Relaxed structures: Mg5Rh6Te

Films of Mg5Rh6Te with (010) faces were cut to different thicknesses. Each has the bulk's composition, and bare surfaces. Indices refer to the conventional cell of the ordered crystal (Cmmm). The in-plane lattice was held at the bulk's, and all atoms relaxed.

Mg5Rh6Te (Cmmm), relaxed in PBEsol (VASP):
{"group": "Cmmm", "cell": {"a": 4.389, "b": 13.137, "c": 6.186}, "sites": [["Mg", "2a", 0, 0, 0], ["Mg", "4i", 0, 0.3326, 0], ["Mg", "4j", 0, 0.3262, 0.5], ["Rh", "4l", 0, 0.5, 0.2578], ["Rh", "8n", 0, 0.1625, 0.2525], ["Te", "2d", 0, 0, 0.5]]}

The (010) surface of Mg5Rh6Te (Cmmm), 6.6 Å film, relaxed in r2SCAN (VASP):
12
Lattice="6.2003 0 0 0 4.4015 0 0 0 17.5659" pbc="T T F"
Mg 3.1 0 6.343
Mg 0 0 6.564
Rh 1.57 2.201 6.743
Rh 4.63 2.201 6.743
Rh 1.603 0 8.783
Rh 4.597 0 8.783
Mg 0 2.201 8.783
Te 3.1 2.201 8.783
Rh 1.57 2.201 10.823
Rh 4.63 2.201 10.823
Mg 0 0 11.002
Mg 3.1 0 11.223

The (010) surface of Mg5Rh6Te (Cmmm), 6.6 Å film, relaxed in PBEsol (VASP):
12
Lattice="6.1863 0 0 0 4.3895 0 0 0 17.5659" pbc="T T F"
Mg 3.093 0 6.331
Mg 0 0 6.552
Rh 1.568 2.195 6.755
Rh 4.618 2.195 6.755
Rh 1.608 0 8.783
Rh 4.578 0 8.783
Mg 0 2.195 8.783
Te 3.093 2.195 8.783
Rh 1.568 2.195 10.811
Rh 4.618 2.195 10.811
Mg 0 0 11.014
Mg 3.093 0 11.235

The (010) surface of Mg5Rh6Te (Cmmm), 13.1 Å film, relaxed in r2SCAN (VASP):
24
Lattice="6.2003 0 0 0 4.4015 0 0 0 24.1347" pbc="T T F"
Mg 3.1 0 6.322
Mg 0 0 6.532
Rh 1.566 2.201 6.757
Rh 4.634 2.201 6.757
Rh 1.592 0 8.752
Rh 4.608 0 8.752
Mg 0 2.201 8.818
Te 3.1 2.201 8.811
Rh 1.563 2.201 10.936
Rh 4.637 2.201 10.936
Mg 0 0 10.961
Mg 3.1 0 11.047
Mg 3.1 2.201 13.088
Rh 1.563 0 13.199
Rh 4.637 0 13.199
Mg 0 2.201 13.174
Mg 0 0 15.317
Te 3.1 0 15.324
Rh 1.592 2.201 15.383
Rh 4.608 2.201 15.383
Rh 1.566 0 17.378
Rh 4.634 0 17.378
Mg 0 2.201 17.602
Mg 3.1 2.201 17.812

The (010) surface of Mg5Rh6Te (Cmmm), 13.1 Å film, relaxed in PBEsol (VASP):
24
Lattice="6.1863 0 0 0 4.3895 0 0 0 24.1347" pbc="T T F"
Mg 3.093 0 6.315
Mg 0 0 6.516
Rh 1.565 2.195 6.779
Rh 4.622 2.195 6.779
Rh 1.597 0 8.746
Rh 4.589 0 8.746
Mg 0 2.195 8.83
Te 3.093 2.195 8.824
Rh 1.561 2.195 10.937
Rh 4.625 2.195 10.937
Mg 0 0 10.957
Mg 3.093 0 11.043
Mg 3.093 2.195 13.092
Rh 1.561 0 13.198
Rh 4.625 0 13.198
Mg 0 2.195 13.178
Mg 0 0 15.305
Te 3.093 0 15.31
Rh 1.597 2.195 15.389
Rh 4.589 2.195 15.389
Rh 1.565 0 17.356
Rh 4.622 0 17.356
Mg 0 2.195 17.618
Mg 3.093 2.195 17.819

The (010) surface of Mg5Rh6Te (Cmmm), 19.7 Å film, relaxed in r2SCAN (VASP):
36
Lattice="6.2003 0 0 0 4.4015 0 0 0 30.7035" pbc="T T F"
Mg 3.1 0 6.308
Mg 0 0 6.507
Rh 1.562 2.201 6.74
Rh 4.638 2.201 6.74
Rh 1.592 0 8.731
Rh 4.608 0 8.731
Mg 0 2.201 8.803
Te 3.1 2.201 8.794
Rh 1.563 2.201 10.918
Rh 4.637 2.201 10.918
Mg 0 0 10.954
Mg 3.1 0 11.039
Mg 0 2.201 13.15
Mg 3.1 2.201 13.063
Rh 1.563 0 13.204
Rh 4.637 0 13.204
Mg 0 0 15.352
Te 3.1 0 15.352
Rh 1.592 2.201 15.352
Rh 4.608 2.201 15.352
Rh 1.563 0 17.499
Rh 4.637 0 17.499
Mg 0 2.201 17.554
Mg 3.1 2.201 17.64
Mg 0 0 19.75
Mg 3.1 0 19.664
Rh 1.563 2.201 19.785
Rh 4.637 2.201 19.785
Mg 0 2.201 21.9
Te 3.1 2.201 21.91
Rh 1.592 0 21.973
Rh 4.608 0 21.973
Rh 1.562 2.201 23.964
Rh 4.638 2.201 23.964
Mg 0 0 24.196
Mg 3.1 0 24.396

The (010) surface of Mg5Rh6Te (Cmmm), 19.7 Å film, relaxed in PBEsol (VASP):
36
Lattice="6.1863 0 0 0 4.3895 0 0 0 30.7035" pbc="T T F"
Mg 3.093 0 6.321
Mg 0 0 6.511
Rh 1.56 2.195 6.78
Rh 4.626 2.195 6.78
Rh 1.596 0 8.745
Rh 4.59 0 8.745
Mg 0 2.195 8.831
Te 3.093 2.195 8.823
Rh 1.561 2.195 10.934
Rh 4.625 2.195 10.934
Mg 0 0 10.966
Mg 3.093 0 11.051
Mg 3.093 2.195 13.075
Rh 1.561 0 13.216
Rh 4.625 0 13.216
Mg 0 2.195 13.159
Mg 0 0 15.352
Te 3.093 0 15.352
Rh 1.595 2.195 15.352
Rh 4.591 2.195 15.352
Rh 1.561 0 17.487
Rh 4.625 0 17.487
Mg 0 2.195 17.544
Mg 3.093 2.195 17.629
Mg 0 0 19.737
Mg 3.093 0 19.653
Rh 1.561 2.195 19.769
Rh 4.625 2.195 19.769
Mg 0 2.195 21.872
Te 3.093 2.195 21.88
Rh 1.596 0 21.959
Rh 4.59 0 21.959
Rh 1.56 2.195 23.924
Rh 4.626 2.195 23.924
Mg 0 0 24.192
Mg 3.093 0 24.382
